Relaxed structures from a DFT study of interstitial Li at the coherent twin boundary on (111) in GaSb (F-43m)

They can include metastable forms and reference structures, such as a clean host or a free molecule. Learned potentials proposed many of the starting structures, and made any amorphous part.

A guest at one site (Ga120LiSb120, charge +1), relaxed in r2SCAN:
241
Lattice="13.009 -7.5107 0 0 15.0215 0 0 0 35.4334" pbc="T T T"
Ga 8.686 -0.005 -0.002
Ga 4.338 7.526 -0.002
Ga 13 7.506 -0.002
Li 4.338 2.505 0.876
Sb 6.505 -3.753 2.645
Sb 10.839 -3.754 2.645
Sb 8.682 -0.002 2.647
Sb 6.513 3.763 2.65
Sb 10.841 3.758 2.645
Sb -0.001 7.514 2.645
Sb 4.336 7.524 2.647
Sb 8.673 7.514 2.645
Sb 13 7.508 2.646
Sb 2.167 11.268 2.645
Sb 4.336 -0.01 2.65
Sb 2.159 3.764 2.65
Ga 8.673 -5.005 3.538
Ga 12.997 -5.017 3.536
Ga 6.523 -1.253 3.537
Ga 10.848 -1.254 3.539
Ga 8.684 2.494 3.536
Ga 2.173 6.279 3.537
Ga 6.5 6.278 3.536
Ga 10.834 6.257 3.539
Ga 0 10.017 3.538
Ga 4.336 10.026 3.539
Ga 2.15 13.768 3.537
Ga 4.336 2.506 3.62
Sb 8.671 -5.004 6.185
Sb 13.005 -5.001 6.185
Sb 2.168 -1.252 6.185
Sb 6.502 -1.253 6.185
Sb 10.839 -1.249 6.187
Sb 4.335 2.507 6.24
Sb 8.674 2.509 6.185
Sb 13.008 2.507 6.186
Sb 2.163 6.263 6.185
Sb 6.507 6.263 6.185
Sb 10.84 6.262 6.187
Sb 4.335 10.017 6.187
Ga 10.838 -6.256 7.077
Ga 4.336 -2.503 7.079
Ga 8.673 -2.502 7.077
Ga 13.006 -2.499 7.079
Ga 2.15 1.245 7.084
Ga 6.521 1.245 7.084
Ga 10.842 1.255 7.076
Ga 4.335 5.031 7.084
Ga 8.674 5.011 7.079
Ga 13.007 5.009 7.077
Ga 2.167 8.768 7.077
Ga 6.504 8.768 7.076
Sb 10.839 -6.257 9.744
Sb 4.334 -2.501 9.746
Sb 8.67 -2.502 9.744
Sb 13.007 -2.502 9.746
Sb 10.838 1.254 9.744
Sb 8.67 5.009 9.746
Sb 13.007 5.009 9.745
Sb 2.166 8.764 9.744
Sb 6.502 8.764 9.744
Sb 2.164 1.252 9.751
Sb 6.504 1.252 9.75
Sb 4.334 5.012 9.75
Ga 8.67 -5.006 10.632
Ga 13.004 -5.005 10.636
Ga 6.502 -1.253 10.635
Ga 10.838 -1.25 10.633
Ga 4.333 2.505 10.633
Ga 8.672 2.505 10.636
Ga 13.006 2.505 10.632
Ga 2.164 6.262 10.635
Ga 6.503 6.262 10.635
Ga 10.838 6.261 10.633
Ga 4.333 10.015 10.633
Ga 2.165 13.769 10.635
Sb 8.672 -5.006 13.281
Sb 2.167 -1.251 13.284
Sb 6.504 -1.251 13.284
Sb 10.84 -1.251 13.282
Sb -0.001 2.505 13.284
Sb 4.336 2.505 13.282
Sb 8.673 2.505 13.284
Sb 2.167 6.261 13.284
Sb 6.504 6.261 13.284
Sb 10.84 6.26 13.282
Sb -0.001 10.015 13.282
Sb 4.336 10.015 13.282
Ga 13.007 -7.51 14.165
Ga 6.503 -3.755 14.165
Ga 10.839 -3.754 14.165
Ga 4.335 0 14.164
Ga 8.672 0 14.165
Ga 13.007 0.001 14.165
Ga 2.167 3.756 14.164
Ga 6.504 3.756 14.164
Ga 10.84 3.756 14.165
Ga 4.335 7.512 14.165
Ga 8.672 7.512 14.165
Ga 2.167 11.266 14.165
Sb 6.505 -3.756 16.817
Sb 10.841 -3.756 16.817
Sb 0 -0.001 16.818
Sb 4.337 0 16.817
Sb 8.673 -0.001 16.818
Sb 2.169 3.755 16.817
Sb 6.505 3.755 16.817
Sb 10.842 3.755 16.818
Sb 0 7.51 16.818
Sb 4.337 7.51 16.818
Sb 8.673 7.51 16.818
Sb 2.169 11.265 16.817
Ga 10.841 -6.26 17.7
Ga 4.336 -2.505 17.699
Ga 8.673 -2.504 17.7
Ga 2.168 1.251 17.699
Ga 6.505 1.251 17.699
Ga 10.841 1.251 17.7
Ga 0 5.006 17.699
Ga 4.336 5.006 17.699
Ga 8.673 5.006 17.699
Ga 2.168 8.762 17.7
Ga 6.505 8.762 17.699
Ga 0 12.517 17.7
Sb 10.843 -6.261 20.354
Sb 4.338 -2.506 20.353
Sb 8.675 -2.506 20.354
Sb 2.17 1.25 20.353
Sb 6.506 1.25 20.354
Sb 10.843 1.25 20.354
Sb 0.002 5.005 20.353
Sb 4.338 5.005 20.354
Sb 8.675 5.005 20.353
Sb 2.17 8.761 20.354
Sb 6.506 8.761 20.354
Sb 0.002 12.516 20.354
Ga 8.674 -5.009 21.235
Ga 6.506 -1.254 21.233
Ga 10.842 -1.254 21.234
Ga 0.001 2.501 21.234
Ga 4.338 2.501 21.234
Ga 8.674 2.501 21.234
Ga 2.169 6.257 21.233
Ga 6.506 6.257 21.233
Ga 10.842 6.257 21.234
Ga 0.001 10.012 21.235
Ga 4.338 10.012 21.234
Ga 2.17 13.767 21.233
Sb 8.676 -5.009 23.889
Sb 2.171 -1.254 23.888
Sb 6.507 -1.254 23.887
Sb 10.844 -1.254 23.889
Sb 0.003 2.501 23.888
Sb 4.339 2.501 23.888
Sb 8.676 2.502 23.888
Sb 2.171 6.257 23.888
Sb 6.508 6.257 23.888
Sb 10.843 6.256 23.889
Sb 0.003 10.012 23.889
Sb 4.339 10.012 23.889
Ga 6.507 -3.758 24.773
Ga 10.843 -3.758 24.773
Ga 0.003 -0.003 24.771
Ga 4.339 -0.003 24.771
Ga 8.675 -0.002 24.771
Ga 2.17 3.753 24.771
Ga 6.507 3.753 24.771
Ga 10.843 3.752 24.773
Ga 0.003 7.508 24.773
Ga 4.339 7.508 24.771
Ga 8.675 7.508 24.773
Ga 2.17 11.264 24.773
Sb 6.509 -3.756 27.448
Sb 10.845 -3.757 27.448
Sb 0.004 -0.001 27.446
Sb 4.34 -0.003 27.446
Sb 8.677 -0.001 27.445
Sb 2.171 3.755 27.446
Sb 6.51 3.755 27.446
Sb 10.845 3.754 27.448
Sb 0.005 7.51 27.448
Sb 4.34 7.509 27.445
Sb 8.676 7.51 27.448
Sb 2.172 11.265 27.448
Ga 8.677 -5.008 28.332
Ga 2.172 -1.251 28.331
Ga 6.51 -1.252 28.33
Ga 10.845 -1.252 28.329
Ga 0.005 2.501 28.33
Ga 4.341 2.503 28.321
Ga 8.677 2.501 28.33
Ga 2.174 6.258 28.33
Ga 6.508 6.258 28.33
Ga 10.846 6.258 28.329
Ga 0.004 10.014 28.332
Ga 4.341 10.013 28.329
Sb 8.675 -5.008 30.987
Sb 6.511 -1.253 30.987
Sb 10.84 -1.251 30.983
Sb 0 2.5 30.987
Sb 4.339 2.503 30.978
Sb 8.678 2.5 30.987
Sb 2.172 6.261 30.987
Sb 6.506 6.261 30.987
Sb 10.846 6.26 30.984
Sb 0.003 10.014 30.987
Sb 4.339 10.01 30.983
Sb 2.167 13.768 30.987
Ga 10.841 -6.26 31.87
Ga 4.339 -2.505 31.851
Ga 8.678 -2.506 31.87
Ga 2.175 1.254 31.856
Ga 6.504 1.254 31.855
Ga 10.846 1.25 31.87
Ga 0.003 5.007 31.851
Ga 4.339 5.002 31.856
Ga 8.676 5.007 31.851
Ga 2.171 8.765 31.87
Ga 6.508 8.765 31.87
Ga 0.001 12.516 31.87
Sb 10.845 -6.256 34.527
Sb 8.671 -2.502 34.527
Sb 12.966 -2.476 34.511
Sb 2.161 1.248 34.524
Sb 6.515 1.248 34.523
Sb 10.84 1.255 34.527
Sb 4.338 5.019 34.524
Sb 8.719 5.034 34.511
Sb 2.169 8.761 34.527
Sb 6.507 8.761 34.527
Sb 0.004 12.52 34.527
Sb 4.338 12.468 34.511
Ga 6.52 -3.763 35.428
Ga 10.828 -3.76 35.428
Ga 4.338 -0.081 35.391
Ga 2.098 3.799 35.391
Ga 6.578 3.798 35.391
Ga 10.858 3.75 35.428
Ga 0 7.529 35.428
Ga 8.676 7.529 35.428
Ga 2.157 11.258 35.428

A guest at one site (Ga120LiSb120, charge +1), relaxed in r2SCAN:
241
Lattice="13.009 -7.5107 0 0 15.0215 0 0 0 35.4334" pbc="T T T"
Sb 6.509 -3.757 2.634
Sb 10.845 -3.76 2.635
Sb 0.002 -0.002 2.635
Sb 4.344 -0.002 2.635
Sb 8.675 -0.001 2.631
Sb 2.173 3.753 2.626
Sb 6.51 3.75 2.635
Sb 10.846 3.753 2.634
Sb 0.007 7.511 2.635
Sb 4.339 7.511 2.635
Sb 8.68 7.51 2.631
Sb 2.173 11.261 2.631
Ga 8.676 -5.01 3.517
Ga 2.173 -1.254 3.499
Ga 6.511 -1.255 3.517
Ga 10.846 -1.253 3.499
Ga 0.01 2.505 3.508
Ga 4.337 2.505 3.508
Ga 8.68 2.501 3.517
Ga 2.173 6.251 3.508
Ga 6.51 6.257 3.499
Ga 10.844 6.256 3.517
Ga 0.005 10.015 3.517
Ga 4.342 10.015 3.517
Sb 8.681 -5.008 6.172
Sb 6.506 -1.251 6.172
Sb 10.806 -1.231 6.158
Sb 0.001 2.499 6.175
Sb 4.345 2.499 6.175
Sb 8.673 2.503 6.172
Sb 2.173 6.262 6.175
Sb 6.548 6.279 6.158
Sb 10.849 6.259 6.172
Sb 0.005 10.008 6.172
Sb 4.34 10.008 6.172
Sb 2.173 13.722 6.158
Ga 12.95 -2.468 7.045
Ga 2.174 1.176 7.045
Ga 4.405 5.042 7.045
Ga 8.664 -2.511 7.073
Ga 6.517 1.246 7.081
Ga 10.844 1.265 7.072
Ga 8.692 5 7.072
Ga 13.003 4.996 7.073
Ga 2.173 8.769 7.081
Ga 6.512 8.775 7.072
Ga 10.839 8.757 7.081
Ga 4.353 12.506 7.072
Li 2.173 3.753 8.158
Sb 4.349 -2.511 9.742
Sb 8.668 -2.511 9.742
Sb 6.513 1.246 9.747
Sb 10.844 1.259 9.741
Sb 8.685 5 9.742
Sb 13.005 4.999 9.742
Sb 2.172 8.765 9.747
Sb 6.509 8.77 9.741
Sb 10.84 8.757 9.747
Sb 12.99 -2.493 9.757
Sb 2.172 1.222 9.757
Sb 4.364 5.018 9.757
Ga 8.677 -5.01 10.645
Ga 13.001 -5.017 10.647
Ga 6.507 -1.254 10.645
Ga 10.803 -1.231 10.65
Ga 4.351 2.494 10.647
Ga 8.675 2.501 10.645
Ga 2.171 6.269 10.647
Ga 6.549 6.28 10.65
Ga 10.845 6.256 10.645
Ga 0.003 10.01 10.645
Ga 4.34 10.01 10.645
Ga 2.172 13.719 10.65
Sb 8.675 -5.01 13.291
Sb 2.173 -1.252 13.294
Sb 6.51 -1.255 13.291
Sb 10.847 -1.255 13.294
Sb 0.006 2.502 13.293
Sb 4.339 2.503 13.293
Sb 8.679 2.501 13.291
Sb 2.173 6.255 13.293
Sb 6.508 6.256 13.294
Sb 10.844 6.255 13.291
Sb 0.004 10.014 13.291
Sb 4.341 10.014 13.291
Ga 6.509 -3.758 14.178
Ga 10.842 -3.76 14.175
Ga 4.344 -0.003 14.175
Ga 8.676 -0.002 14.176
Ga 2.172 3.753 14.18
Ga 6.511 3.75 14.175
Ga 10.845 3.753 14.178
Ga 0.005 7.512 14.175
Ga 4.339 7.512 14.175
Ga 8.678 7.509 14.176
Ga 2.172 11.263 14.176
Ga 0.001 15.018 14.175
Sb 6.509 -3.758 16.828
Sb 10.846 -3.758 16.826
Sb 0.005 -0.002 16.826
Sb 4.341 -0.002 16.826
Sb 8.678 -0.003 16.827
Sb 2.173 3.753 16.83
Sb 6.509 3.753 16.826
Sb 10.845 3.753 16.828
Sb 0.005 7.508 16.826
Sb 4.34 7.508 16.826
Sb 8.676 7.508 16.827
Sb 2.173 11.265 16.827
Ga 10.844 -6.262 17.71
Ga 4.34 -2.506 17.711
Ga 8.677 -2.507 17.711
Ga 2.172 1.248 17.711
Ga 6.509 1.249 17.71
Ga 10.845 1.249 17.711
Ga 0.003 5.005 17.711
Ga 4.341 5.005 17.711
Ga 8.676 5.004 17.711
Ga 2.172 8.76 17.71
Ga 6.508 8.76 17.711
Ga 0.004 12.516 17.711
Sb 10.845 -6.261 20.362
Sb 4.341 -2.506 20.363
Sb 8.677 -2.506 20.363
Sb 2.173 1.249 20.363
Sb 6.509 1.249 20.362
Sb 10.846 1.249 20.363
Sb 0.004 5.005 20.363
Sb 4.341 5.005 20.363
Sb 8.677 5.005 20.363
Sb 2.173 8.76 20.362
Sb 6.509 8.76 20.363
Sb 0.005 12.516 20.363
Ga 8.676 -5.01 21.245
Ga 2.172 -1.254 21.246
Ga 6.509 -1.255 21.245
Ga 10.845 -1.254 21.246
Ga 0.004 2.501 21.245
Ga 4.341 2.501 21.245
Ga 8.677 2.501 21.245
Ga 2.172 6.257 21.245
Ga 6.508 6.256 21.246
Ga 10.845 6.256 21.245
Ga 0.004 10.012 21.245
Ga 4.34 10.012 21.245
Sb 8.677 -5.01 23.896
Sb 2.173 -1.254 23.897
Sb 6.509 -1.254 23.896
Sb 10.845 -1.254 23.897
Sb 0.004 2.501 23.896
Sb 4.341 2.501 23.896
Sb 8.677 2.501 23.896
Sb 2.173 6.257 23.896
Sb 6.509 6.257 23.897
Sb 10.845 6.257 23.896
Sb 0.005 10.012 23.896
Sb 4.341 10.012 23.896
Ga 6.508 -3.758 24.782
Ga 10.845 -3.758 24.783
Ga 0.004 -0.003 24.783
Ga 4.34 -0.003 24.783
Ga 8.676 -0.003 24.783
Ga 2.172 3.753 24.782
Ga 6.509 3.753 24.783
Ga 10.845 3.753 24.782
Ga 0.004 7.508 24.783
Ga 4.34 7.508 24.783
Ga 8.677 7.508 24.783
Ga 2.172 11.263 24.783
Sb 6.51 -3.757 27.454
Sb 10.846 -3.757 27.454
Sb 0.005 -0.002 27.454
Sb 4.342 -0.002 27.454
Sb 8.678 -0.002 27.454
Sb 2.173 3.753 27.453
Sb 6.51 3.753 27.454
Sb 10.846 3.753 27.454
Sb 0.005 7.509 27.454
Sb 4.342 7.509 27.454
Sb 8.678 7.509 27.454
Sb 2.173 11.264 27.454
Ga 8.678 -5.009 28.339
Ga 2.174 -1.253 28.339
Ga 6.511 -1.254 28.339
Ga 10.847 -1.253 28.339
Ga 0.006 2.502 28.338
Ga 4.342 2.502 28.338
Ga 8.679 2.502 28.339
Ga 2.174 6.257 28.338
Ga 6.51 6.258 28.339
Ga 10.846 6.257 28.339
Ga 0.006 10.013 28.339
Ga 4.342 10.013 28.339
Sb 8.677 -5.01 30.992
Sb 2.173 -1.254 30.992
Sb 6.509 -1.254 30.992
Sb 10.845 -1.254 30.992
Sb 0.005 2.501 30.991
Sb 4.341 2.501 30.991
Sb 8.678 2.501 30.992
Sb 2.173 6.257 30.991
Sb 6.509 6.257 30.992
Sb 10.845 6.256 30.992
Sb 0.004 10.013 30.992
Sb 4.341 10.013 30.992
Ga 10.846 -6.261 31.87
Ga 4.342 -2.505 31.872
Ga 8.678 -2.506 31.872
Ga 2.173 1.249 31.87
Ga 6.51 1.25 31.87
Ga 10.847 1.25 31.872
Ga 0.005 5.005 31.87
Ga 4.342 5.005 31.87
Ga 8.677 5.005 31.872
Ga 2.173 8.76 31.87
Ga 6.509 8.76 31.872
Ga 0.005 12.517 31.872
Sb 10.845 -6.261 34.527
Sb 4.341 -2.505 34.53
Sb 8.678 -2.507 34.53
Sb 2.173 1.248 34.527
Sb 6.509 1.25 34.527
Sb 10.846 1.25 34.53
Sb 0.004 5.006 34.527
Sb 4.342 5.006 34.527
Sb 8.677 5.004 34.53
Sb 2.173 8.761 34.527
Sb 6.508 8.76 34.53
Sb 0.004 12.517 34.53
Ga 6.51 -3.757 35.41
Ga 10.847 -3.759 35.408
Ga 0.005 0 35.408
Ga 4.342 0 35.408
Ga 8.678 -0.002 35.406
Ga 2.173 3.754 35.399
Ga 6.509 3.752 35.408
Ga 10.846 3.754 35.41
Ga 0.007 7.509 35.408
Ga 4.34 7.509 35.408
Ga 8.678 7.509 35.406
Ga 2.173 11.264 35.406

A guest at one site (Ga120LiSb120, charge +1), relaxed in r2SCAN:
241
Lattice="13.009 -7.5107 0 0 15.0215 0 0 0 35.4334" pbc="T T T"
Li 2.168 1.252 1.752
Sb 10.837 -3.752 2.637
Sb 8.69 0.005 2.635
Sb 12.997 0.013 2.635
Sb 10.837 3.739 2.635
Sb 6.51 3.759 2.637
Sb 4.349 7.523 2.635
Sb 8.657 7.516 2.635
Sb 6.509 11.25 2.635
Sb 2.169 11.261 2.637
Sb 4.401 -0.036 2.668
Sb 2.169 3.829 2.668
Sb 12.946 7.474 2.668
Ga 8.679 -5.009 3.54
Ga 12.993 -4.997 3.547
Ga 10.847 -1.254 3.541
Ga 4.354 2.514 3.547
Ga 8.669 2.501 3.54
Ga 6.501 6.257 3.54
Ga 0.001 10.021 3.54
Ga 4.338 10.021 3.54
Ga 2.17 13.751 3.547
Ga 6.585 -1.297 3.566
Ga 10.763 6.214 3.566
Ga 2.169 6.351 3.566
Sb 8.671 -5.007 6.188
Sb 6.507 -1.253 6.205
Sb 2.169 -1.25 6.193
Sb 10.84 -1.25 6.188
Sb 0.002 2.503 6.193
Sb 4.336 2.503 6.193
Sb 8.675 2.504 6.188
Sb 2.169 6.262 6.205
Sb 6.506 6.261 6.188
Sb 10.839 6.258 6.205
Sb 0 10.013 6.188
Sb 4.338 10.013 6.188
Ga 10.838 -6.254 7.081
Ga 8.68 -2.506 7.086
Ga 13.004 -2.502 7.081
Ga 2.169 1.252 7.085
Ga 6.51 1.257 7.081
Ga 10.842 1.252 7.082
Ga 4.343 5.009 7.081
Ga 8.668 5.005 7.086
Ga 2.169 8.77 7.086
Ga 6.506 8.763 7.081
Ga 0.003 12.513 7.081
Ga 4.336 12.513 7.081
Sb 10.841 -6.259 9.748
Sb 4.336 -2.504 9.748
Sb 6.504 1.252 9.748
Sb 10.841 1.252 9.748
Sb 0 5.007 9.748
Sb 4.336 5.007 9.748
Sb 6.504 8.762 9.748
Sb 0 12.518 9.748
Sb 8.674 -2.504 9.751
Sb 2.168 1.252 9.751
Sb 8.671 5.006 9.751
Sb 2.168 8.764 9.751
Ga 13.008 -5.007 10.637
Ga 6.504 -1.252 10.636
Ga 10.841 -1.252 10.637
Ga 4.336 2.503 10.637
Ga 8.672 2.502 10.637
Ga 13.007 2.503 10.637
Ga 2.167 6.258 10.635
Ga 6.503 6.259 10.637
Ga 10.84 6.258 10.635
Ga 4.336 10.014 10.637
Ga 8.672 10.013 10.637
Ga 2.167 13.768 10.637
Sb 8.673 -5.007 13.285
Sb 2.168 -1.251 13.285
Sb 6.505 -1.251 13.284
Sb 10.841 -1.251 13.285
Sb 0 2.504 13.285
Sb 4.337 2.504 13.285
Sb 8.673 2.504 13.285
Sb 2.168 6.259 13.284
Sb 6.504 6.259 13.285
Sb 10.841 6.259 13.284
Sb 0 10.015 13.285
Sb 4.337 10.015 13.285
Ga 6.504 -3.755 14.167
Ga 10.84 -3.755 14.167
Ga 0 0 14.167
Ga 4.336 0 14.167
Ga 8.672 0 14.167
Ga 2.168 3.756 14.167
Ga 6.504 3.756 14.167
Ga 10.84 3.756 14.167
Ga 0 7.511 14.167
Ga 4.336 7.511 14.167
Ga 8.673 7.511 14.167
Ga 2.168 11.266 14.167
Sb 6.505 -3.755 16.819
Sb 10.841 -3.755 16.82
Sb 0 0.001 16.819
Sb 4.336 0.001 16.82
Sb 8.673 0 16.819
Sb 2.168 3.756 16.819
Sb 6.505 3.756 16.82
Sb 10.841 3.756 16.819
Sb 0 7.511 16.819
Sb 4.336 7.511 16.819
Sb 8.673 7.511 16.819
Sb 2.168 11.267 16.82
Ga 10.84 -6.259 17.701
Ga 4.336 -2.503 17.701
Ga 8.672 -2.503 17.701
Ga 2.168 1.252 17.701
Ga 6.504 1.252 17.701
Ga 10.84 1.252 17.7
Ga 0 5.007 17.701
Ga 4.336 5.007 17.701
Ga 8.672 5.007 17.701
Ga 2.168 8.763 17.701
Ga 6.504 8.763 17.7
Ga -0.001 12.518 17.701
Sb 10.841 -6.259 20.355
Sb 4.336 -2.503 20.355
Sb 8.673 -2.503 20.355
Sb 2.168 1.252 20.355
Sb 6.504 1.252 20.355
Sb 10.841 1.252 20.354
Sb 0 5.008 20.355
Sb 4.336 5.008 20.355
Sb 8.672 5.008 20.355
Sb 2.168 8.763 20.355
Sb 6.504 8.763 20.354
Sb 0 12.518 20.355
Ga 8.672 -5.007 21.235
Ga 2.167 -1.252 21.235
Ga 6.504 -1.252 21.236
Ga 10.84 -1.251 21.235
Ga -0.001 2.504 21.235
Ga 4.336 2.504 21.235
Ga 8.672 2.504 21.235
Ga 2.167 6.259 21.235
Ga 6.504 6.259 21.235
Ga 10.84 6.259 21.235
Ga -0.001 10.014 21.235
Ga 4.336 10.014 21.235
Sb 8.672 -5.007 23.888
Sb 2.168 -1.252 23.889
Sb 6.505 -1.251 23.889
Sb 10.841 -1.251 23.888
Sb 0 2.504 23.889
Sb 4.337 2.504 23.889
Sb 8.673 2.504 23.888
Sb 2.168 6.26 23.889
Sb 6.504 6.26 23.888
Sb 10.84 6.259 23.889
Sb -0.001 10.015 23.888
Sb 4.337 10.015 23.888
Ga 6.504 -3.755 24.774
Ga 10.839 -3.755 24.771
Ga -0.001 0 24.772
Ga 4.336 0 24.772
Ga 8.672 0 24.774
Ga 2.167 3.756 24.772
Ga 6.505 3.756 24.771
Ga 10.84 3.756 24.774
Ga -0.001 7.511 24.774
Ga 4.336 7.511 24.774
Ga 8.672 7.511 24.774
Ga 2.167 11.265 24.771
Sb 6.506 -3.755 27.448
Sb 10.839 -3.752 27.445
Sb -0.001 0.001 27.447
Sb 4.338 0.001 27.447
Sb 8.674 0.001 27.448
Sb 2.169 3.758 27.447
Sb 6.508 3.758 27.445
Sb 10.841 3.756 27.448
Sb 0 7.513 27.448
Sb 4.337 7.513 27.448
Sb 8.673 7.512 27.448
Sb 2.169 11.264 27.445
Ga 8.674 -5.006 28.333
Ga 2.17 -1.253 28.322
Ga 6.507 -1.251 28.331
Ga 10.843 -1.25 28.333
Ga -0.001 2.507 28.322
Ga 4.34 2.507 28.322
Ga 8.674 2.504 28.332
Ga 2.169 6.262 28.331
Ga 6.505 6.261 28.332
Ga 10.841 6.26 28.331
Ga 0.001 10.017 28.332
Ga 4.338 10.016 28.332
Sb 8.672 -5.007 30.987
Sb 12.993 -4.997 30.978
Sb 6.508 -1.253 30.986
Sb 10.841 -1.25 30.987
Sb 4.353 2.514 30.978
Sb 8.674 2.504 30.987
Sb 2.168 6.264 30.986
Sb 6.505 6.261 30.987
Sb 10.838 6.258 30.986
Sb -0.001 10.015 30.987
Sb 4.337 10.015 30.987
Sb 2.168 13.752 30.978
Ga 2.169 1.253 31.772
Ga 4.344 -2.504 31.869
Ga 8.676 -2.504 31.869
Ga 6.511 1.248 31.869
Ga 10.841 1.253 31.87
Ga 0.003 5.016 31.869
Ga 4.335 5.016 31.869
Ga 8.671 5.007 31.869
Ga 13.002 5.007 31.869
Ga 2.169 8.767 31.869
Ga 6.505 8.764 31.869
Ga 10.836 8.758 31.869
Sb 10.835 -6.253 34.528
Sb 8.673 -2.503 34.526
Sb 13.002 -2.5 34.528
Sb 2.169 1.253 34.453
Sb 6.512 1.258 34.528
Sb 10.841 1.253 34.527
Sb 4.345 5.011 34.527
Sb 8.673 5.008 34.526
Sb 2.169 8.763 34.526
Sb 6.505 8.763 34.527
Sb 0.002 12.511 34.527
Sb 4.336 12.51 34.528
Ga 6.51 -3.755 35.412
Ga 10.838 -3.752 35.416
Ga 4.356 -0.01 35.404
Ga 8.677 -0.002 35.413
Ga 2.169 3.778 35.404
Ga 6.509 3.759 35.416
Ga 10.838 3.756 35.412
Ga 0.003 7.516 35.412
Ga 4.336 7.516 35.412
Ga 8.671 7.508 35.412
Ga 12.992 7.502 35.404
Ga 2.169 11.263 35.416
